Relaxed structures from a DFT study of an As dangling bond (backed by two Ga and one In) near the interface of Al2O3 on In0.5Ga0.5As(110)

They can include metastable forms and reference structures, such as a clean host or a free molecule. Learned potentials proposed many of the starting structures, and made any amorphous part.

A periodic cell (Al120As108Ga60H7In48O180, charge -1), relaxed in HSE06:
523
Lattice="11.849 12.4576 0 -11.849 12.4576 0 0.4713 -0.3127 30.4117" pbc="T T T"
As 1.696 4.13 0.152
As 1.649 8.244 0.195
As -4.46 8.313 0.198
As 7.353 8.252 0.2
As 1.663 16.594 0.159
As 1.657 20.702 0.194
As 1.641 12.449 0.326
As -10.146 12.459 0.269
As -4.326 12.293 0.352
As 7.814 16.616 0.427
Ga 3.118 6.207 0.499
As -4.024 16.536 0.463
Ga 3.111 18.654 0.495
Ga -2.941 6.496 0.667
Ga 8.938 10.011 0.746
Ga -3 10.226 0.731
Ga -2.855 14.161 0.745
Ga 9.061 14.379 0.655
Ga -2.993 18.862 0.678
Ga -9.036 10.301 0.791
Ga 2.737 10.312 0.846
As 7.753 12.281 0.837
Ga -9.012 14.569 0.882
Ga 2.768 14.562 0.891
H 8.587 12.298 2.104
In 0.254 4.142 2.347
In 0.208 16.585 2.344
In 0.247 8.262 2.417
In -11.64 12.374 2.442
In 0.29 20.681 2.427
In -5.777 8.24 2.457
In 6.067 8.215 2.485
In -5.77 12.392 2.509
In 0.183 12.367 2.515
In -5.728 16.616 2.493
In 6.132 16.637 2.497
As -1.332 2.04 2.613
As -1.387 6.205 2.554
As 4.457 6.169 2.593
As -7.366 10.326 2.592
As -1.416 10.29 2.614
As 4.425 10.268 2.625
As -7.303 14.516 2.627
As -1.355 14.476 2.64
As 4.482 14.585 2.637
As 4.463 18.64 2.583
As -1.404 18.666 2.554
As -1.369 22.716 2.632
In 5.86 12.405 2.703
As 1.725 4.109 4.563
Ga -2.792 6.2 4.627
As 1.733 8.233 4.6
As 7.657 8.25 4.588
As -4.193 8.256 4.577
Ga -2.811 10.324 4.65
As -10.102 12.404 4.592
As -4.187 12.406 4.615
As 1.749 12.407 4.634
Ga 9.03 14.483 4.636
As -4.168 16.566 4.613
As 1.698 16.58 4.564
As 7.686 16.571 4.611
Ga -2.794 18.642 4.633
Ga 3.137 18.614 4.648
As 1.768 20.694 4.599
Ga 3.127 6.166 4.652
Ga -8.734 10.325 4.651
Ga 3.081 10.31 4.702
Ga 9.023 10.323 4.65
As 7.624 12.409 4.667
Ga -8.736 14.499 4.663
Ga -2.812 14.48 4.656
Ga 3.08 14.52 4.7
As -1.455 2.022 6.709
In 0.142 4.098 6.652
As -1.452 6.174 6.714
As 4.476 6.171 6.72
In -5.767 8.244 6.673
In 6.077 8.242 6.684
In 0.133 8.252 6.666
As -7.356 10.33 6.702
As -1.451 10.335 6.714
As 4.489 10.326 6.726
In -11.698 12.414 6.667
In -5.772 12.417 6.701
In 0.142 12.414 6.697
As -7.376 14.491 6.739
As -1.453 14.487 6.728
In -5.767 16.562 6.694
In 0.138 16.564 6.668
In 6.086 16.562 6.699
As -1.45 18.642 6.715
As 4.482 18.627 6.72
In 0.144 20.715 6.651
As -1.45 22.797 6.702
In 6.063 12.42 6.769
As 4.468 14.499 6.758
Ga -8.747 10.329 8.746
As 1.722 20.717 8.745
As 1.709 4.103 8.765
Ga -2.815 6.176 8.795
Ga 3.083 6.177 8.762
As -4.182 8.252 8.769
As 1.716 8.257 8.756
As 7.669 8.253 8.77
Ga -2.824 10.339 8.77
Ga 3.093 10.327 8.765
Ga 9.03 10.336 8.766
As -10.122 12.408 8.763
As -4.196 12.416 8.8
As 1.726 12.409 8.785
As 7.663 12.416 8.834
Ga -8.761 14.491 8.803
Ga -2.819 14.484 8.797
Ga 3.084 14.495 8.823
Ga 9.036 14.485 8.794
As -4.188 16.558 8.791
As 1.71 16.565 8.776
As 7.665 16.556 8.795
Ga -2.815 18.633 8.793
Ga 3.088 18.635 8.763
As 4.469 6.174 10.807
In -5.782 8.242 10.842
In 6.063 8.242 10.839
In 0.132 8.267 10.845
As -7.356 10.332 10.787
As -1.479 10.34 10.842
As 4.492 10.332 10.796
As 4.473 18.631 10.811
In 0.14 20.723 10.836
As -1.471 22.796 10.833
In 0.142 -0.045 10.851
As -1.462 2.032 10.88
In 0.143 4.096 10.873
As -1.455 6.177 10.883
In -5.798 12.431 10.88
In 0.136 12.412 10.868
In 6.048 12.432 10.903
As -7.404 14.489 10.892
As -1.468 14.488 10.882
As 4.447 14.492 10.907
In -5.793 16.553 10.864
In 0.14 16.552 10.879
In 6.062 16.554 10.872
As -1.452 18.635 10.878
Ga 8.923 10.358 12.839
As 1.765 4.101 12.943
Ga 3.114 6.182 12.859
As 7.617 8.235 12.945
As 1.757 8.268 12.898
Ga -8.678 10.329 12.858
Ga 3.165 10.331 12.862
Ga -2.93 10.357 12.85
As -10.092 12.377 12.923
As 1.753 12.378 12.939
Ga -2.864 14.488 12.943
Ga 8.992 14.492 12.948
As 1.768 16.556 12.947
Ga -2.849 18.629 12.937
Ga 3.119 18.637 12.866
As 1.763 20.723 12.889
Ga -2.845 6.178 12.951
As -4.236 8.235 12.957
As -4.266 12.448 13.001
As 7.593 12.452 13.008
Ga -8.733 14.465 13.001
Ga 3.117 14.464 13.016
As -4.241 16.569 12.978
As 7.613 16.573 12.989
As -1.574 22.754 14.85
In 0.1 8.332 14.931
As -1.582 10.297 14.868
As -7.273 10.395 14.886
As 4.589 10.404 14.874
In 0.003 12.349 14.884
In 11.859 12.351 14.87
As -1.389 14.515 14.944
In 0.093 20.778 14.908
As -1.384 2.058 14.954
In 0.193 4.116 15.028
As -1.418 6.185 14.999
As 4.382 6.177 14.971
In -5.843 8.222 15.048
In 6.009 8.224 15.032
In 0.196 16.567 15.03
As -1.419 18.63 14.978
As 4.38 18.629 14.985
As -7.392 14.463 15.14
In -5.856 16.553 15.07
In 6.004 16.554 15.09
As 4.46 14.468 15.156
In -5.615 12.457 15.3
In 6.243 12.464 15.304
Ga 2.611 6.451 16.688
Ga -8.851 10.277 16.736
Ga 3.03 10.311 16.735
Ga 2.609 18.915 16.703
Ga -2.922 10.281 16.942
Ga 8.936 10.283 16.922
As -10.221 12.365 16.912
As 1.624 12.371 16.925
As -3.963 16.339 16.939
Ga -2.842 6.062 17.014
Ga -9.044 14.492 17.009
Ga 2.811 14.489 17.029
As 7.897 16.336 16.958
Ga -2.838 18.514 16.991
As 1.385 8.49 17.136
As 1.342 20.926 17.127
As -4.291 8.098 17.195
As 7.573 8.093 17.164
Ga -2.333 14.295 17.224
As 1.483 4.256 17.319
Ga 9.55 14.289 17.251
As 1.483 16.711 17.328
As -4.041 12.463 17.44
As 7.823 12.464 17.433
H -7.929 10.322 18.024
H 3.984 10.423 17.999
H -4.737 16.449 18.234
H 7.114 16.449 18.248
O 3.58 6.629 18.329
O -1.53 9.972 18.311
O 3.581 19.113 18.344
O -1.522 22.438 18.292
O -1.085 2.809 18.448
O -1.103 15.232 18.43
O -1.897 17.982 18.842
O -1.896 5.546 18.863
O -8.46 13.91 18.885
O 3.399 13.914 18.907
O 10.469 12.921 19.047
Al -0.559 16.839 19.033
Al -0.546 4.418 19.081
O -1.393 12.899 19.083
O -6.873 16.512 19.138
Al -0.869 11.318 19.232
Al 10.98 11.332 19.213
O 4.979 16.533 19.155
Al -9.758 12.602 19.282
Al 2.1 12.591 19.292
Al 3.788 5.276 19.404
Al 3.793 17.758 19.421
Al 3.857 7.839 19.573
Al 7.034 8.433 19.615
O 5.159 9.016 19.576
O -6.693 9.054 19.643
Al 3.858 20.328 19.588
Al -4.825 8.457 19.658
Al -2.123 9.096 19.75
O -3.808 9.878 19.719
O 8.039 9.863 19.69
O 0.793 11.162 19.734
Al -2.119 21.553 19.725
O 0.795 23.635 19.72
O -3.107 7.661 19.901
Al -0.696 14.249 19.95
O -3.093 20.106 19.866
Al -0.702 1.806 19.952
Al -7.837 15.131 19.985
Al 4.012 15.148 20.003
O -5.584 11.569 20.112
O 6.257 11.566 20.062
O 2.774 4.078 20.232
O 3.196 11.266 20.247
O 2.78 16.551 20.241
O 1.093 1.363 20.262
Al -2.862 6.025 20.267
O 2.293 8.352 20.347
Al 4.852 10.604 20.325
O -8.652 11.29 20.275
O 1.101 13.811 20.268
Al -2.85 18.474 20.251
O 0.71 5.698 20.419
Al -6.999 10.634 20.417
O -5.917 14.749 20.414
O 5.926 14.763 20.435
Al -5.619 16.466 20.399
Al 6.226 16.482 20.423
O 2.294 20.842 20.353
O 4.523 6.492 20.515
Al 1.885 10.092 20.536
O -4.504 17.828 20.538
O 0.741 18.192 20.451
O 4.523 18.978 20.532
Al 1.881 22.577 20.544
O -4.514 5.388 20.555
O -0.921 3.598 20.73
O -0.568 8.525 20.676
O -0.892 16.053 20.701
O -0.577 20.99 20.672
O -1.784 10.715 20.792
O 10.06 10.729 20.763
Al -3.754 11.196 20.805
Al 8.081 11.192 20.764
Al -5.521 13.137 20.795
Al 6.298 13.13 20.763
Al 0.783 7.383 20.909
Al 0.792 19.87 20.926
O -3.792 12.982 21.137
O 8.026 12.974 21.114
O 6.691 7.935 21.387
O -5.164 7.959 21.434
Al 1.65 4.604 21.49
Al 1.664 17.085 21.503
Al 5.93 6.311 21.604
Al 5.921 18.788 21.632
O 10.645 13.649 21.686
O -1.168 13.658 21.705
O -8.311 14.573 21.655
O 3.534 14.605 21.684
Al 1.842 1.77 21.795
Al 1.841 14.246 21.797
O -2.027 5.918 21.88
O -6.416 16.951 21.914
O 5.427 16.975 21.932
O -2.007 18.38 21.864
Al -0.664 9.929 21.989
Al -0.694 22.389 21.977
O 4.972 10.174 22.096
O -6.569 12.88 22.131
O 5.217 12.86 22.073
O 1.161 22.407 22.148
Al -1.643 4.183 22.244
O 1.191 9.944 22.154
O -6.876 10.224 22.192
Al 8.991 13.857 22.235
Al -1.588 16.653 22.222
Al -2.82 13.869 22.253
O -4.118 10.496 22.439
O 7.745 10.475 22.392
O 1.134 3.191 22.519
Al 6.446 9.243 22.545
O 1.13 15.664 22.52
Al -5.412 9.259 22.599
O -3.065 15.614 22.597
O 8.731 15.589 22.609
O 2.61 5.431 22.711
O 0.562 7.067 22.717
O 2.614 17.902 22.741
O 0.569 19.563 22.739
O -10.476 12.944 22.942
Al -1.223 7.133 23.016
O 1.413 12.959 22.965
Al -7.046 14.437 22.986
Al 4.806 14.419 23.005
Al -1.221 19.597 23.016
Al -0.383 12.87 23.074
Al 11.435 12.866 23.053
O 5.184 6.579 23.167
O -1.428 8.862 23.191
Al 4.744 11.592 23.232
O 5.179 19.055 23.2
O -1.456 21.323 23.181
Al 4.302 5.022 23.331
O -0.806 11.228 23.304
O 11.013 11.225 23.295
Al -7.083 11.653 23.341
Al 4.307 17.488 23.36
O -0.724 4.365 23.723
Al 1.97 9.648 23.717
O -2.895 12.902 23.732
O 8.922 12.882 23.711
O -0.701 16.853 23.722
Al 1.923 22.116 23.715
O 2.886 8.161 23.823
Al 1.955 6.605 23.918
Al 7.939 11.375 23.95
O 6.434 14.408 23.889
O -5.358 14.502 23.859
Al 1.956 19.083 23.941
O 2.883 20.654 23.862
Al -3.88 11.394 23.983
O -7.592 15.865 24.031
O 3.212 10.873 24.13
O -8.746 10.953 24.124
O -7.812 13.222 24.138
Al 7.581 15.739 24.115
Al -4.184 15.819 24.093
O 4.27 15.869 24.055
O -5.737 8.737 24.227
O 6.129 8.715 24.174
O 6.241 11.673 24.18
O 4.082 13.176 24.16
Al 0.456 2.963 24.3
O -5.562 11.79 24.279
Al 0.469 15.453 24.311
O -0.697 1.544 24.363
Al 4.519 7.631 24.4
O -0.657 14.013 24.377
Al 4.512 20.102 24.441
Al -9.537 12.945 24.469
Al 2.34 13.032 24.491
O -1.729 6.689 24.632
Al -1.125 10.019 24.603
O 6.926 17.198 24.65
O -1.733 19.158 24.633
Al -1.158 22.482 24.597
O -4.882 17.244 24.652
O 2.029 2.18 24.948
O 3.585 6.006 24.898
O 0.705 9.666 24.906
O 3.574 18.48 24.925
O 0.661 22.117 24.915
O -2.979 10.269 24.966
O 8.844 10.263 24.953
O 2.063 14.702 24.962
Al -5.629 13.311 25.238
Al 9.485 13.722 25.229
Al -0.617 5.313 25.266
Al 5.973 13.097 25.279
Al -2.326 13.747 25.268
O -3 15.4 25.349
Al -0.616 17.79 25.278
O 0.901 6.376 25.392
O 8.803 15.358 25.353
O 0.896 18.857 25.409
Al -8.181 15.174 25.535
Al 3.689 15.257 25.595
O 0.241 3.817 25.853
Al -5.312 8.479 25.94
Al 6.545 8.492 25.893
O 0.241 16.298 25.867
Al -8.638 10.962 25.985
Al 3.319 11.023 25.968
O -9.878 12.215 26.04
O 2.056 12.256 26.032
O 7.7 12.907 25.955
O -4.02 12.992 25.997
O -4.328 6.984 26.081
O 4.816 8.153 26.113
O -4.33 19.462 26.085
Al -2.578 7.004 26.17
O -7.03 8.09 26.175
Al -2.582 19.477 26.168
O -7.01 11.111 26.259
O 4.927 11.47 26.296
O -6.791 14.242 26.276
O 4.999 14.251 26.341
Al 6.843 17.744 26.284
Al -4.992 17.755 26.298
O -1.063 10.254 26.368
O -1.106 22.759 26.369
Al 3.771 5.567 26.625
O 2.991 3.935 26.707
Al 3.77 18.068 26.66
O -1.651 5.618 26.762
O 2.528 9.69 26.805
Al 0.662 9.913 26.769
Al -2.857 10.063 26.787
Al 8.962 10.087 26.783
O 2.976 16.444 26.751
O -1.655 18.098 26.772
Al 0.606 22.372 26.788
O 7.12 9.809 26.909
O -1.702 13.941 26.89
O 10.068 13.857 26.877
O 2.448 22.1 26.855
O -4.699 9.771 26.957
O 5.363 5.412 27.053
Al 1.179 6.792 27.145
O 5.359 17.822 27.062
Al 1.321 3.636 27.246
Al -2.845 15.497 27.172
Al 8.972 15.492 27.157
Al 1.166 19.269 27.162
O -2.394 8.337 27.294
Al 1.309 16.122 27.274
O -2.426 20.82 27.292
O 2.9 6.931 27.417
Al 3.734 8.54 27.502
O 7.725 16.748 27.483
O -4.115 16.751 27.493
O 2.881 19.4 27.461
Al 3.721 21.007 27.544
O 0.31 8.25 27.595
O 0.254 20.707 27.599
Al -6.137 10.653 27.679
Al 5.745 10.724 27.678
Al 7.907 12.787 27.72
O 0.923 1.956 27.826
Al -10.122 12.752 27.826
Al -3.938 12.757 27.817
Al 1.754 12.767 27.819
O 0.952 14.43 27.845
O 0.745 5.239 27.944
O 0.521 11.427 27.938
O -2.721 11.466 27.898
O 9.055 11.453 27.976
Al -6.895 13.661 28.021
O 0.73 17.723 27.965
O 0.463 23.889 27.977
O -5.645 12.315 28.115
O -8.465 13.011 28.127
Al 4.95 13.653 28.086
Al -0.782 1.836 28.242
O 3.391 12.977 28.242
O -1.456 3.487 28.314
O 6.273 12.319 28.293
Al -0.756 14.317 28.3
O -3.803 14.435 28.268
O 8.029 14.432 28.271
Al -0.991 5.188 28.351
O -1.445 15.968 28.363
Al -1.003 17.662 28.367
O 4.735 9.563 28.455
Al -1.184 8.249 28.641
O -7.122 9.516 28.555
Al -1.226 20.692 28.637
Al -1.106 11.462 28.762
Al 10.693 11.466 28.798
Al -4.887 15.748 28.87
Al 6.942 15.764 28.856
O -6.418 15 28.986
O 5.426 15.007 29.029
O -1.326 6.587 29.349
O -1.366 19.049 29.364
O -1.267 9.815 29.48
O -1.112 13.116 29.504
O 10.678 13.153 29.503
O -1.295 22.255 29.496
H 4.665 5.914 29.761
H 4.654 18.332 29.753
